Relaxed structures from a DFT study of these cases:
- a full inhibitor layer of butanal (bound by butanal → C4H7O* + ½ H2) on bare Ru(0001)
- an inhibitor layer of butanal (bound by butanal → C4H7O* + ½ H2) on bare Ru(0001)

They can include metastable forms and reference structures, such as a clean host or a free molecule. Learned potentials proposed many of the starting structures, and made any amorphous part.

A slab (C20H35O5Ru100), relaxed in r2SCAN+rVV10 with the first 50 atoms held:
160
Lattice="13.485 0 0 -6.7425 11.6784 0 0 0 25" pbc="T T F"
Ru 0 1.557 6
Ru 2.697 1.557 6
Ru 5.394 1.557 6
Ru 8.091 1.557 6
Ru 10.788 1.557 6
Ru -1.349 3.893 6
Ru 1.348 3.893 6
Ru 4.045 3.893 6
Ru 6.742 3.893 6
Ru 9.439 3.893 6
Ru -2.697 6.229 6
Ru 0 6.229 6
Ru 2.697 6.229 6
Ru 5.394 6.229 6
Ru 8.091 6.229 6
Ru -4.046 8.564 6
Ru -1.349 8.564 6
Ru 1.348 8.564 6
Ru 4.045 8.564 6
Ru 6.742 8.564 6
Ru -5.394 10.9 6
Ru -2.697 10.9 6
Ru 0 10.9 6
Ru 2.697 10.9 6
Ru 5.394 10.9 6
Ru 1.348 0.779 8.126
Ru 4.045 0.779 8.126
Ru 6.742 0.779 8.126
Ru 9.439 0.779 8.126
Ru 12.136 0.779 8.126
Ru 0 3.114 8.126
Ru 2.697 3.114 8.126
Ru 5.394 3.114 8.126
Ru 8.091 3.114 8.126
Ru 10.788 3.114 8.126
Ru -1.349 5.45 8.126
Ru 1.348 5.45 8.126
Ru 4.045 5.45 8.126
Ru 6.742 5.45 8.126
Ru 9.439 5.45 8.126
Ru -2.697 7.786 8.126
Ru 0 7.786 8.126
Ru 2.697 7.786 8.126
Ru 5.394 7.786 8.126
Ru 8.091 7.786 8.126
Ru -4.046 10.121 8.126
Ru -1.349 10.121 8.126
Ru 1.348 10.121 8.126
Ru 4.045 10.121 8.126
Ru 6.742 10.121 8.126
Ru 2.688 1.558 10.236
Ru 5.403 1.553 10.247
Ru 8.086 1.566 10.244
Ru 10.798 1.553 10.227
Ru 9.434 3.88 10.25
Ru 5.402 6.212 10.233
Ru -1.347 8.562 10.234
Ru 4.043 8.565 10.239
Ru 6.755 8.556 10.237
Ru -2.691 10.88 10.234
Ru 2.698 10.887 10.24
Ru 5.379 10.894 10.247
Ru -0.005 1.559 10.27
Ru -1.35 3.88 10.275
Ru 1.349 3.889 10.263
Ru 4.045 3.881 10.256
Ru 6.732 3.883 10.28
Ru -2.704 6.239 10.255
Ru 0.005 6.22 10.255
Ru 2.685 6.231 10.258
Ru 8.071 6.234 10.251
Ru -4.056 8.557 10.268
Ru 1.348 8.554 10.267
Ru -5.41 10.896 10.27
Ru -0.013 10.907 10.254
Ru 4.002 0.735 12.33
Ru 9.399 0.744 12.341
Ru 1.355 0.773 12.301
Ru 6.773 0.793 12.306
Ru 12.146 0.784 12.28
Ru 2.765 3.116 12.298
Ru 5.34 3.118 12.34
Ru 10.72 3.12 12.323
Ru 8.132 3.158 12.325
Ru -1.375 5.446 12.269
Ru 1.313 5.441 12.336
Ru 4.061 5.453 12.277
Ru 6.76 5.453 12.298
Ru 9.401 5.486 12.271
Ru 0.005 7.765 12.309
Ru 2.713 7.8 12.315
Ru 8.078 7.751 12.303
Ru -4.075 10.097 12.291
Ru -1.321 10.111 12.314
Ru 1.359 10.114 12.275
Ru 4.101 10.135 12.305
Ru 6.68 10.13 12.332
Ru -0.032 3.093 12.396
Ru 5.377 7.746 12.358
Ru -2.707 7.763 12.378
O 3.927 2.834 14.134
O 9.381 2.895 14.132
O 5.217 9.903 14.144
C 2.866 0.626 14.233
H 1.887 1.178 14.232
C 4.26 7.644 14.247
H -0.359 7.876 14.233
C -1.366 8.456 14.192
C 8.361 0.662 14.27
H 7.361 1.175 14.308
H 3.248 8.147 14.278
O -1.276 9.757 14.339
H -4.075 10.102 14.31
C 3.997 1.501 14.368
C 9.469 1.567 14.367
O 0.938 5.251 14.354
H 3.898 5.482 14.422
C 5.344 8.575 14.384
C 0.794 3.946 14.494
H 1.246 10.195 14.477
C -0.445 3.264 14.584
H -1.445 5.835 14.563
C -2.507 7.675 14.564
H -1.331 3.886 14.68
H 12.409 1.199 14.821
H 1.697 3.399 14.794
H 4.831 1.18 14.996
H 10.324 1.255 14.967
H -3.158 5.668 14.986
C 4.294 6.341 15.017
H -3.301 8.24 15.05
H 6.193 8.301 15.014
C -3.923 10.993 14.982
C -2.272 6.301 15.127
C 1.679 11.046 15.051
H 5.335 6.079 15.234
H 2.729 10.786 15.221
C -0.53 1.98 15.375
H -2.945 10.792 15.422
H 0.472 1.577 15.521
H -6.023 10.973 15.518
H 2.402 6.574 16.034
C -5.046 10.906 16.005
H -0.151 11.324 16.171
C 3.449 6.397 16.286
C 0.906 11.127 16.363
H -5.001 9.954 16.54
H 11.29 2.616 16.619
C -1.863 6.324 16.599
H 1.776 0.033 16.74
C -1.191 2.198 16.734
H -0.941 6.896 16.732
H 3.508 5.454 16.832
H 3.799 7.2 16.94
H 0.973 10.188 16.915
H 8.046 0.25 16.991
H -1.692 5.312 16.972
H -2.642 6.786 17.21
H 12.211 1.259 17.286
H -0.608 2.898 17.337
